Relaxed structures: Pna21 ZnCl2(010) on Fd-3m Si(100)

2 cells of ZnCl2(010) on 5 of Si(100), with [101] along [01-3]; the film is strained by +0.3% and −4.6% in the plane and +3.8% along its normal. The learned potential PET-MAD placed the film on the substrate, for up to three pairs of terminations. DFT then relaxed up to 6 Å on each side of the interface, with the rest of the substrate held and the rest of the film rigid, and the same atoms of each slab alone.

The interface (40 Cl, 10 H, 85 Si and 20 Zn atoms), relaxed in r2SCAN+rVV10:
155
Lattice="3.8403 7.6806 0 -7.6806 3.8403 0 0 0 57.6" pbc="T T F"
H -1.918 1.659 7.039
H -5.758 5.5 7.039
H -1.918 5.5 7.039
H 1.923 5.5 7.039
H -1.918 9.34 7.039
H -5.766 3.691 8.189
H -1.926 3.691 8.189
H -5.766 7.531 8.189
H -1.926 7.531 8.189
H 1.915 7.531 8.189
Si -1.92 2.223 8.413
Si -5.761 6.063 8.413
Si -1.92 6.063 8.413
Si 1.92 6.063 8.413
Si -1.92 9.904 8.413
Si -0.001 1.895 9.704
Si -3.842 5.736 9.704
Si -0.001 5.736 9.704
Si -3.842 9.576 9.704
Si -0.001 9.576 9.704
Si -3.84 3.818 11.06
Si 0 3.818 11.06
Si -3.84 7.658 11.06
Si 0 7.658 11.06
Si -3.84 11.498 11.06
Si -5.761 3.842 12.416
Si -1.921 3.842 12.416
Si 1.92 3.842 12.416
Si -1.921 7.683 12.416
Si 1.92 7.683 12.416
Si -1.92 1.92 13.771
Si -5.76 5.76 13.771
Si -1.92 5.76 13.771
Si 1.92 5.76 13.771
Si -1.92 9.601 13.771
Si -3.84 1.92 15.129
Si 0 1.92 15.129
Si -3.84 5.76 15.129
Si 0 5.76 15.129
Si -3.84 9.601 15.129
Si 0 0 16.486
Si -3.84 3.84 16.486
Si 0 3.84 16.486
Si -3.84 7.681 16.486
Si 0 7.681 16.486
Si -5.76 3.84 17.844
Si -1.92 3.84 17.844
Si 1.92 3.84 17.844
Si -1.92 7.681 17.844
Si 1.92 7.681 17.844
Si -1.92 1.92 19.202
Si -5.76 5.76 19.202
Si -1.92 5.76 19.202
Si 1.92 5.76 19.202
Si -1.92 9.601 19.202
Si -3.84 1.92 20.56
Si 0 1.92 20.56
Si -3.84 5.76 20.56
Si 0 5.76 20.56
Si -3.84 9.601 20.56
Si 0 0 21.917
Si -3.84 3.84 21.917
Si 0 3.84 21.917
Si -3.84 7.681 21.917
Si 0 7.681 21.917
Si -5.76 3.84 23.275
Si -1.92 3.84 23.275
Si 1.92 3.84 23.275
Si -1.92 7.681 23.275
Si 1.92 7.681 23.275
Si -1.92 1.92 24.633
Si -5.76 5.76 24.633
Si -1.92 5.76 24.633
Si 1.92 5.76 24.633
Si -1.92 9.601 24.633
Si -0.01 1.987 25.999
Si -3.843 5.681 25.954
Si 0.006 5.769 26.033
Si 0.002 9.531 26.004
Si -3.835 9.669 25.974
Si -3.842 7.661 27.16
Si -3.859 3.753 27.345
Si 0.006 0.097 27.358
Si -0.003 3.879 27.438
Si 0.012 7.651 27.462
Si -5.635 7.638 28.63
Si -2.044 7.663 28.648
Si -5.753 3.875 28.729
Si -1.981 3.823 28.779
Si 1.972 7.733 28.823
Si 2.666 5.715 29.851
Si -2.764 5.779 29.888
Si -2.606 9.575 29.852
Si -5.211 5.796 30.05
Si -1.581 1.981 30.203
Zn 0.528 2.09 31.44
Cl -3.141 2.105 31.727
Cl 1.973 5.449 31.813
Cl -1.599 5.842 31.82
Zn -1.914 9.421 32.031
Cl -6.889 3.816 32.726
Cl -0.06 3.064 33.605
Zn -2.213 6.414 34.038
Cl -1.972 8.655 34.148
Cl -4.34 5.686 34.171
Cl 1.437 7.796 34.37
Zn -0.322 1.009 34.452
Cl -1.104 5.688 35.878
Zn -4.747 4.637 36.144
Cl -3.361 2.849 36.227
Zn 1.017 6.505 36.156
Cl -5.254 8.572 36.215
Cl -6.948 4.101 36.303
Cl -0.211 3.014 38.139
Cl -4.313 5.712 38.089
Cl 1.447 7.632 38.089
Cl -2.131 8.775 38.139
Zn -5.707 7.489 38.158
Zn 0.053 9.41 38.158
Cl -3.356 2.838 40.082
Zn -1.224 3.641 40.06
Cl -6.95 3.985 40.123
Cl -1.19 5.905 40.123
Cl -5.276 8.598 40.082
Zn -3.144 9.402 40.06
Cl -0.23 3.025 42.003
Cl -4.318 5.716 42.045
Cl 1.443 7.637 42.045
Cl -2.15 8.785 42.003
Zn -0.268 0.76 42.063
Zn -2.189 6.521 42.063
Cl -3.353 2.833 44.037
Cl -6.935 3.974 43.985
Zn -4.752 4.608 43.969
Cl -1.175 5.895 43.985
Zn 1.009 6.528 43.969
Cl -5.273 8.594 44.037
Cl -4.325 5.686 45.918
Cl 1.436 7.606 45.918
Cl -0.2 3.172 46.046
Zn -5.66 7.523 46.001
Cl -2.12 8.932 46.046
Zn 0.101 9.443 46.001
Cl -3.257 2.78 47.965
Zn -1.229 3.862 47.955
Cl -7 4.181 48.015
Cl -1.24 6.101 48.015
Cl -5.178 8.54 47.965
Zn -3.149 9.622 47.955
Zn -0.797 0.955 49.638
Zn -2.717 6.716 49.638
Cl -0.303 3.114 49.908
Cl -2.223 8.874 49.908
Cl -4.048 5.345 50.514
Cl 1.713 7.265 50.514

The strained slab of Pna21 ZnCl2(010) alone (40 Cl and 20 Zn atoms), relaxed in r2SCAN+rVV10:
60
Lattice="3.8403 7.6806 0 -7.6806 3.8403 0 0 0 32" pbc="T T F"
Cl -5.002 8.235 6.549
Cl -3.086 2.477 6.556
Cl -7.005 4.061 7.159
Cl -1.242 5.984 7.157
Zn -1.734 3.824 7.435
Zn -3.65 9.582 7.433
Zn -0.246 0.972 9.112
Cl -0.252 3.211 9.051
Cl -4.206 5.678 9.104
Zn -2.165 6.734 9.111
Cl 1.553 7.597 9.102
Cl -2.169 8.973 9.051
Cl -6.905 4.122 11.025
Cl -1.143 6.043 11.024
Cl -3.347 2.815 11.148
Zn -4.686 4.647 11.062
Zn 1.075 6.568 11.061
Cl -5.267 8.575 11.148
Cl -4.297 5.719 13.027
Cl 1.463 7.639 13.027
Cl -0.194 3.021 13.077
Zn -5.691 7.496 13.096
Cl -2.115 8.781 13.077
Zn 0.069 9.416 13.096
Cl -3.34 2.845 15.02
Zn -1.208 3.648 14.998
Cl -5.26 8.605 15.02
Zn -3.128 9.409 14.998
Cl -6.934 3.992 15.061
Cl -1.174 5.912 15.061
Cl -0.213 3.032 16.941
Cl -2.133 8.792 16.941
Zn -0.252 0.767 17
Cl -4.301 5.723 16.983
Zn -2.172 6.528 17
Cl 1.459 7.644 16.983
Cl -6.919 3.981 18.923
Zn -4.735 4.615 18.907
Cl -1.159 5.902 18.923
Zn 1.025 6.535 18.907
Cl -3.336 2.84 18.975
Cl -5.256 8.601 18.975
Cl -4.308 5.693 20.855
Zn -5.643 7.53 20.939
Cl 1.452 7.613 20.855
Zn 0.117 9.45 20.939
Cl -0.183 3.179 20.983
Cl -2.103 8.939 20.983
Cl -3.241 2.787 22.903
Zn -1.213 3.869 22.893
Cl -5.161 8.547 22.903
Zn -3.133 9.629 22.893
Cl -6.984 4.188 22.953
Cl -1.224 6.108 22.953
Zn -0.781 0.962 24.576
Zn -2.701 6.723 24.576
Cl -0.287 3.121 24.846
Cl -2.207 8.881 24.846
Cl -4.031 5.352 25.451
Cl 1.729 7.272 25.451

The interface (40 Cl, 10 H, 85 Si and 20 Zn atoms), relaxed in r2SCAN+rVV10:
155
Lattice="3.8403 7.6806 0 -7.6806 3.8403 0 0 0 57.6" pbc="T T F"
H -1.918 1.659 7.093
H -5.758 5.5 7.093
H -1.918 5.5 7.093
H 1.923 5.5 7.093
H -1.918 9.34 7.093
H -5.766 3.691 8.243
H -1.926 3.691 8.243
H -5.766 7.531 8.243
H -1.926 7.531 8.243
H 1.915 7.531 8.243
Si -1.92 2.223 8.467
Si -5.761 6.063 8.467
Si -1.92 6.063 8.467
Si 1.92 6.063 8.467
Si -1.92 9.904 8.467
Si -0.001 1.895 9.758
Si -3.842 5.736 9.758
Si -0.001 5.736 9.758
Si -3.842 9.576 9.758
Si -0.001 9.576 9.758
Si -3.84 3.818 11.115
Si 0 3.818 11.115
Si -3.84 7.658 11.115
Si 0 7.658 11.115
Si -3.84 11.498 11.115
Si -5.761 3.842 12.471
Si -1.921 3.842 12.471
Si 1.92 3.842 12.471
Si -1.921 7.683 12.471
Si 1.92 7.683 12.471
Si -1.92 1.92 13.825
Si -5.76 5.76 13.825
Si -1.92 5.76 13.825
Si 1.92 5.76 13.825
Si -1.92 9.601 13.825
Si -3.84 1.92 15.183
Si 0 1.92 15.183
Si -3.84 5.76 15.183
Si 0 5.76 15.183
Si -3.84 9.601 15.183
Si 0 0 16.541
Si -3.84 3.84 16.541
Si 0 3.84 16.541
Si -3.84 7.681 16.541
Si 0 7.681 16.541
Si -5.76 3.84 17.899
Si -1.92 3.84 17.899
Si 1.92 3.84 17.899
Si -1.92 7.681 17.899
Si 1.92 7.681 17.899
Si -1.92 1.92 19.256
Si -5.76 5.76 19.256
Si -1.92 5.76 19.256
Si 1.92 5.76 19.256
Si -1.92 9.601 19.256
Si -3.84 1.92 20.614
Si 0 1.92 20.614
Si -3.84 5.76 20.614
Si 0 5.76 20.614
Si -3.84 9.601 20.614
Si 0 0 21.972
Si -3.84 3.84 21.972
Si 0 3.84 21.972
Si -3.84 7.681 21.972
Si 0 7.681 21.972
Si -5.76 3.84 23.33
Si -1.92 3.84 23.33
Si 1.92 3.84 23.33
Si -1.92 7.681 23.33
Si 1.92 7.681 23.33
Si -1.92 1.92 24.687
Si -5.76 5.76 24.687
Si -1.92 5.76 24.687
Si 1.92 5.76 24.687
Si -1.92 9.601 24.687
Si -3.841 5.682 26.009
Si -3.834 9.67 26.027
Si -0.01 1.991 26.052
Si 0.004 5.765 26.091
Si 0.002 9.533 26.058
Si -3.836 7.662 27.213
Si 0.01 0.101 27.406
Si -3.852 3.755 27.402
Si -0.01 3.875 27.503
Si 0.013 7.652 27.514
Si -5.632 7.641 28.677
Si -2.039 7.665 28.704
Si -5.749 3.889 28.775
Si -1.986 3.817 28.857
Si 1.977 7.735 28.865
Si 2.675 5.721 29.886
Si -2.601 9.59 29.889
Si -2.758 5.784 29.955
Si -5.205 5.806 30.102
Si -1.589 1.959 30.275
Zn 0.531 2.088 31.489
Cl -3.132 1.978 31.818
Cl 2.008 5.474 31.856
Cl -1.581 5.853 31.885
Zn -1.96 9.448 32.08
Cl -6.718 3.889 32.856
Cl -0.071 3.095 33.649
Zn -2.126 6.373 34.153
Cl -2.157 8.621 34.166
Cl -4.022 5.215 34.444
Cl 1.739 7.465 34.521
Zn -0.238 1.051 34.551
Cl -0.972 6.002 36.102
Cl -5.538 7.993 36.343
Zn -5.026 5.78 36.417
Cl -3.813 2.157 36.465
Cl -6.884 4.489 36.514
Zn 0.601 7.622 36.468
Zn -3.119 3.211 38.324
Cl -3.922 5.338 38.341
Cl 1.838 7.258 38.341
Zn -5.039 8.971 38.324
Cl -0.86 3.156 38.393
Cl -2.78 8.917 38.393
Cl -3.739 2.198 40.26
Cl 2.022 4.118 40.26
Zn -0.237 4.166 40.329
Cl -6.8 4.374 40.31
Cl -1.039 6.295 40.31
Zn -2.157 9.927 40.329
Zn -0.229 0.969 42.231
Zn -2.149 6.729 42.231
Cl -0.865 3.156 42.253
Cl -3.94 5.343 42.294
Cl 1.821 7.264 42.294
Cl -2.785 8.916 42.253
Cl -3.745 2.198 44.216
Cl 2.015 4.118 44.216
Cl -6.82 4.383 44.173
Zn -5.031 5.773 44.233
Cl -1.059 6.303 44.173
Zn 0.729 7.693 44.233
Zn -3.082 3.208 46.129
Zn -5.002 8.969 46.129
Cl -3.929 5.327 46.157
Cl 1.831 7.247 46.157
Cl -0.824 3.164 46.26
Cl -2.745 8.924 46.26
Cl -3.696 2.221 48.081
Cl 2.064 4.142 48.081
Zn -0.208 4.159 48.232
Cl -6.833 4.338 48.176
Cl -1.073 6.258 48.176
Zn -2.128 9.92 48.232
Zn -0.859 0.851 49.615
Zn -2.779 6.611 49.615
Cl -0.789 3.045 50.114
Cl -2.709 8.805 50.114
Cl -4.049 5.164 50.465
Cl 1.712 7.084 50.465

The strained slab of Pna21 ZnCl2(010) alone (40 Cl and 20 Zn atoms), relaxed in r2SCAN+rVV10:
60
Lattice="3.8403 7.6806 0 -7.6806 3.8403 0 0 0 32" pbc="T T F"
Cl -3.527 2.112 6.852
Cl -5.446 7.873 6.855
Cl -6.759 4.234 7.193
Cl -0.998 6.154 7.193
Zn 0.348 4.431 7.699
Zn -1.572 10.19 7.697
Zn -0.215 0.929 9.068
Cl -0.803 3.124 9.122
Zn -2.136 6.69 9.068
Cl -2.723 8.885 9.122
Cl -3.934 5.302 9.211
Cl 1.827 7.222 9.211
Cl -6.81 4.34 11.036
Cl -1.05 6.26 11.036
Cl -3.713 2.173 11.127
Cl 2.047 4.093 11.127
Zn -5.031 5.736 11.149
Zn 0.73 7.656 11.149
Zn -3.089 3.198 13.047
Zn -5.009 8.959 13.047
Cl -0.83 3.144 13.115
Cl -3.892 5.325 13.063
Cl 1.868 7.245 13.063
Cl -2.75 8.904 13.115
Cl -3.709 2.185 14.982
Cl 2.052 4.105 14.982
Cl -6.77 4.362 15.032
Cl -1.009 6.282 15.032
Zn -0.207 4.154 15.051
Zn -2.127 9.914 15.051
Zn -0.199 0.956 16.953
Cl -0.835 3.144 16.975
Cl -3.91 5.331 17.016
Zn -2.119 6.717 16.953
Cl 1.851 7.251 17.016
Cl -2.755 8.904 16.975
Cl -3.715 2.186 18.938
Cl 2.045 4.106 18.938
Cl -6.79 4.371 18.896
Cl -1.029 6.291 18.896
Zn -5.001 5.761 18.956
Zn 0.759 7.681 18.956
Zn -3.052 3.196 20.851
Cl -3.899 5.314 20.879
Cl 1.861 7.234 20.879
Zn -4.972 8.956 20.851
Cl -0.794 3.152 20.983
Cl -2.715 8.912 20.983
Cl -3.667 2.209 22.804
Cl -5.587 7.97 22.804
Cl -6.803 4.326 22.898
Cl -1.043 6.246 22.898
Zn -0.178 4.147 22.954
Zn -2.098 9.907 22.954
Zn -0.829 0.838 24.337
Zn -2.749 6.599 24.337
Cl -0.759 3.033 24.836
Cl -2.679 8.793 24.836
Cl -4.019 5.152 25.187
Cl 1.741 7.072 25.187
